Relaxed surfaces of Ca3PdP2 (Pnma)

Miller indices refer to the conventional cell with roughly a = 11.4 Å, b = 4.2 Å, c = 11.4 Å. A slab's termination, or an adsorbate's site, needn't be the most stable one. Unless it was free, the lattice is the bulk crystal's, which may come from another functional.

A (101) slab (24 Ca, 16 P and 8 Pd atoms), relaxed in r2SCAN:
48
Lattice="4.2341 0 0 0 16.0213 0 0 0 30.7204" pbc="T T F"
Ca 1.059 10.95 7.57
Ca 3.176 14.707 8.176
Ca 1.059 7.343 8.839
P 3.176 9.467 8.909
Pd 3.176 11.959 9.205
P 3.176 1.188 9.311
P 1.059 13.3 9.531
Ca 1.059 3.344 9.702
P 3.176 5.569 9.975
Ca 1.059 10.548 10.841
Ca 1.059 0.062 10.864
Pd 1.059 6.024 11.302
Pd 3.176 1.971 11.559
Ca 3.176 13.358 11.819
Ca 3.176 7.833 12.08
P 1.059 2.399 12.844
Ca 3.176 4.56 12.762
P 3.176 10.634 12.988
Pd 1.059 11.971 13.402
P 1.059 6.595 13.757
P 1.059 14.45 13.771
Ca 3.176 0.547 13.984
Ca 1.059 9.415 14.815
Ca 3.176 12.802 15.137
Ca 1.059 3.219 15.583
Ca 3.176 6.606 15.905
Ca 1.059 15.475 16.737
P 3.176 1.571 16.95
P 3.176 9.427 16.964
Pd 3.176 4.05 17.318
P 1.059 5.387 17.732
P 3.176 13.623 17.877
Ca 1.059 11.462 17.959
Ca 1.059 8.188 18.641
Ca 1.059 2.663 18.902
Pd 1.059 14.05 19.162
Pd 3.176 9.997 19.419
Ca 3.176 5.473 19.88
Ca 3.176 15.959 19.857
P 1.059 10.453 20.746
Ca 3.176 12.677 21.019
P 3.176 2.722 21.189
P 1.059 14.834 21.409
Pd 1.059 4.063 21.516
P 1.059 6.555 21.812
Ca 3.176 8.678 21.882
Ca 1.059 1.314 22.545
Ca 3.176 5.072 23.15

A (102) slab (36 Ca, 24 P and 12 Pd atoms), relaxed in r2SCAN:
72
Lattice="4.2341 0 0 0 25.3386 0 0 0 30.087" pbc="T T F"
Ca 3.176 21.719 7.685
P 3.176 13.952 8.464
Ca 3.176 25.297 8.47
Ca 3.176 6.803 8.595
Ca 1.059 11.706 8.674
Ca 1.059 3.084 8.928
P 3.176 9.518 8.931
P 1.059 23.368 8.976
Pd 1.059 14.7 9.251
Ca 3.176 16.725 9.383
Pd 1.059 20.793 9.36
P 3.176 19.601 9.548
P 1.059 5.799 10.276
Pd 3.176 4.424 10.351
P 3.176 1.911 10.696
Ca 1.059 8.901 10.756
Pd 3.176 10.924 10.855
Ca 3.176 22.166 10.893
Ca 3.176 13.747 11.259
P 1.059 15.962 11.437
Ca 1.059 25.264 11.467
Ca 1.059 18.908 11.568
P 1.059 11.665 11.998
Ca 1.059 3.533 12.313
Ca 3.176 6.523 12.454
P 3.176 23.917 13.174
Ca 3.176 16.588 13.518
Ca 3.176 10.24 13.577
P 3.176 19.646 13.601
Ca 1.059 21.843 13.913
P 1.059 8.125 13.97
Ca 1.059 13.264 14.334
Pd 1.059 24.775 14.294
P 3.176 4.244 14.398
Pd 1.059 5.638 14.381
Ca 3.176 1.361 14.558
Ca 1.059 18.917 15.529
Pd 3.176 14.64 15.706
P 1.059 16.034 15.689
Ca 3.176 7.014 15.753
Pd 3.176 20.841 15.793
P 3.176 12.153 16.117
Ca 3.176 23.774 16.174
P 1.059 0.632 16.486
Ca 1.059 10.038 16.51
Ca 1.059 3.69 16.569
P 1.059 21.7 16.913
Ca 1.059 13.755 17.633
Ca 3.176 16.745 17.774
P 3.176 8.613 18.089
Ca 3.176 1.37 18.519
P 3.176 4.316 18.65
Ca 3.176 20.352 18.62
Ca 1.059 6.53 18.828
Pd 1.059 9.354 19.232
Ca 1.059 23.451 19.194
Ca 3.176 11.377 19.331
P 1.059 18.367 19.391
Pd 1.059 15.854 19.736
P 3.176 14.479 19.811
P 1.059 0.677 20.539
Ca 1.059 3.553 20.704
Pd 3.176 24.823 20.727
Pd 3.176 5.578 20.836
P 3.176 22.249 21.111
P 1.059 10.76 21.156
Ca 3.176 17.194 21.159
Ca 3.176 8.572 21.413
Ca 1.059 13.475 21.492
P 1.059 6.326 21.623
Ca 1.059 20.319 21.617
Ca 1.059 23.898 22.402

A (013) slab (48 Ca, 32 P and 16 Pd atoms), relaxed in r2SCAN:
96
Lattice="11.3337 0 0 0 17.017 0 0 0 24.7443" pbc="T T F"
Ca 8.115 5.931 7.16
Ca 8.885 14.44 7.16
P 7.748 3.168 7.672
P 11.052 6.27 7.746
P 9.253 11.677 7.672
P 5.949 14.779 7.746
Pd 1.409 0.551 7.934
Ca 1.113 3.494 7.938
Pd 4.258 9.06 7.934
Ca 4.554 12.002 7.938
Ca 6.275 0.694 7.987
Ca 10.726 9.203 7.987
Pd 9.809 4.202 8.521
P 5.629 7.138 8.456
Pd 7.192 12.71 8.521
P 0.038 15.646 8.456
Ca 9.786 1.139 8.561
Ca 5.2 4.154 8.561
Ca 2.276 7.28 8.561
Ca 7.214 9.647 8.561
Ca 0.467 12.663 8.561
Ca 3.391 15.788 8.561
P 3.407 1.813 8.699
P 2.26 10.321 8.699
Pd 4.249 6.189 10.395
Pd 1.418 14.698 10.395
P 7.723 0.267 10.531
P 11.104 3.123 10.464
P 9.277 8.775 10.531
P 5.897 11.632 10.464
Ca 8.064 3.207 10.562
Ca 10.69 6.137 10.643
Ca 8.936 11.715 10.562
Ca 6.31 14.645 10.643
Ca 1.344 0.603 10.726
Ca 4.322 9.112 10.726
Ca 7.092 6.666 11.208
Ca 9.909 15.175 11.208
Ca 5.024 1.118 11.328
Ca 2.404 4.126 11.309
Ca 0.643 9.627 11.328
Ca 3.263 12.634 11.309
Pd 9.856 1.13 11.468
P 5.466 4.186 11.473
P 2.185 7.09 11.543
Pd 7.145 9.638 11.468
P 0.201 12.694 11.473
P 3.481 15.598 11.543
P 9.148 5.552 13.201
P 7.852 14.061 13.201
Pd 4.189 3.004 13.276
P 5.868 8.456 13.271
Pd 1.478 11.513 13.276
P 11.133 16.965 13.271
Ca 8.071 0.008 13.436
Ca 10.691 3.016 13.417
Ca 8.93 8.517 13.436
Ca 6.31 11.524 13.417
Ca 4.242 5.976 13.536
Ca 1.425 14.484 13.536
Ca 7.011 3.53 14.018
Ca 9.989 12.039 14.018
Ca 0.644 6.506 14.101
Ca 5.023 15.014 14.101
Ca 2.398 0.927 14.182
P 2.056 3.867 14.214
Ca 3.269 9.436 14.182
P 3.61 12.376 14.214
P 5.437 1.011 14.281
Pd 7.085 6.453 14.349
P 0.23 9.519 14.281
Pd 9.916 14.961 14.349
P 9.074 2.321 16.045
P 7.927 10.829 16.045
Ca 4.119 2.995 16.184
Ca 9.058 5.363 16.183
Pd 1.525 8.441 16.223
Ca 6.134 8.488 16.184
Ca 1.547 11.503 16.184
Ca 7.943 13.871 16.183
Pd 4.142 16.949 16.223
Ca 10.867 16.997 16.184
P 5.705 5.504 16.288
P 11.296 14.013 16.288
Ca 6.78 0.64 16.807
Ca 0.608 3.439 16.757
Pd 7.076 3.583 16.81
Ca 10.221 9.149 16.807
Ca 5.059 11.948 16.757
Pd 9.925 12.091 16.81
P 0.282 6.372 16.998
P 5.385 14.88 16.998
P 2.081 0.966 17.072
P 3.586 9.474 17.072
Ca 3.219 6.711 17.585
Ca 2.448 15.22 17.585

A (001) slab (12 Ca, 8 P and 4 Pd atoms), relaxed in r2SCAN:
24
Lattice="4.2341 0 0 0 11.3337 0 0 0 25.0049" pbc="T T F"
Ca 3.176 3.207 7.378
P 3.176 0.357 7.71
Pd 1.059 1.471 8.096
Ca 1.059 6.302 8.479
Ca 1.059 9.981 8.819
P 1.059 3.585 9.452
P 3.176 7.73 9.751
Ca 3.176 1.38 10.317
Ca 3.176 4.994 11.132
Pd 3.176 9.857 11.064
Ca 1.059 8.045 11.788
P 1.059 11.093 11.793
Ca 1.059 2.378 13.217
P 1.059 5.427 13.212
Pd 3.176 4.19 13.941
Ca 3.176 10.661 13.873
Ca 3.176 7.047 14.688
P 3.176 2.063 15.254
P 1.059 9.252 15.552
Ca 1.059 4.314 16.186
Ca 1.059 0.635 16.526
Pd 1.059 7.138 16.909
P 3.176 6.023 17.295
Ca 3.176 8.874 17.627
